Relaxed structures: Aea2 Si2CN4(100) on P213 RuSi(100)

2 cells of Si2CN4(100) on 3 of RuSi(100), with [001] along [010]; the film is strained by +1.2% and −2.8% in the plane and +0.1% along its normal. The learned potential PET-MAD placed the film on the substrate, for up to three pairs of terminations. DFT then relaxed up to 6 Å on each side of the interface, with the rest of the substrate held and the rest of the film rigid, and the same atoms of each slab alone.

The strained slab of Aea2 Si2CN4(100) alone (14 C, 56 N and 28 Si atoms), relaxed in r2SCAN+rVV10:
98
Lattice="4.7012 0 0 0 14.1035 0 0 0 30.72" pbc="T T F"
N 2.582 5.527 6.539
N 0.231 12.579 6.539
N 2.366 0.384 7.032
N 0.015 7.436 7.032
C 2.191 1.594 7.071
N 2.097 2.782 7.101
Si 4.052 5.921 7.056
C 4.542 8.646 7.07
N 4.447 9.834 7.101
Si 1.701 12.973 7.056
Si 1.923 4.422 7.595
Si 4.273 11.474 7.595
N 0.257 4.738 7.877
N 2.608 11.789 7.877
N 2.593 4.519 9.222
N 0.242 11.571 9.222
Si 4.256 4.165 9.367
Si 1.906 11.217 9.367
N 4.562 2.513 9.612
N 2.212 9.565 9.612
C 4.52 1.325 9.829
C 2.169 8.377 9.829
N 4.537 0.135 10.03
N 2.187 7.186 10.03
Si 1.906 5.546 10.417
Si 4.256 12.598 10.417
N 0.249 5.167 10.591
N 2.599 12.218 10.591
N 2.596 5.187 11.956
N 0.246 12.239 11.956
Si 4.255 5.558 12.115
Si 1.905 12.61 12.115
N 2.181 0.145 12.461
N 4.531 7.196 12.461
C 2.152 1.33 12.637
C 4.503 8.382 12.637
N 2.186 2.519 12.806
N 4.537 9.571 12.806
Si 1.904 4.157 13.149
Si 4.255 11.209 13.149
N 0.246 4.526 13.307
N 2.596 11.578 13.307
N 2.597 4.531 14.683
N 0.246 11.582 14.683
Si 4.254 4.158 14.843
Si 1.904 11.209 14.843
N 4.54 2.521 15.187
N 2.189 9.572 15.187
C 4.506 1.335 15.357
C 2.156 8.387 15.357
N 4.535 0.149 15.536
N 2.185 7.2 15.536
Si 1.905 5.561 15.875
Si 4.255 12.613 15.875
N 0.246 5.19 16.032
N 2.597 12.242 16.032
N 2.596 5.187 17.41
N 0.246 12.239 17.41
Si 4.255 5.558 17.568
Si 1.905 12.61 17.568
N 2.181 0.145 17.914
N 4.531 7.196 17.914
C 2.152 1.33 18.09
C 4.503 8.382 18.09
N 2.186 2.519 18.26
N 4.537 9.571 18.26
Si 1.904 4.157 18.602
Si 4.255 11.209 18.602
N 0.246 4.526 18.761
N 2.596 11.578 18.761
N 2.602 4.551 20.125
N 0.252 11.603 20.125
Si 4.257 4.173 20.3
Si 1.907 11.224 20.3
N 4.54 2.534 20.689
N 2.189 9.586 20.689
C 4.51 1.345 20.881
C 2.159 8.397 20.881
N 4.545 0.158 21.093
N 2.195 7.21 21.093
Si 1.909 5.557 21.346
Si 4.259 12.609 21.346
N 0.245 5.201 21.493
N 2.596 12.252 21.493
N 2.612 5 22.841
N 0.262 12.052 22.841
Si 4.277 5.301 23.123
Si 1.926 12.353 23.123
C 2.184 1.083 23.611
N 2.388 2.291 23.613
Si 1.7 3.803 23.629
N 4.439 6.95 23.6
C 4.535 8.135 23.611
N 0.037 9.343 23.613
Si 4.051 10.854 23.629
N 2.088 14.002 23.6
N 0.232 4.181 24.168
N 2.583 11.232 24.168
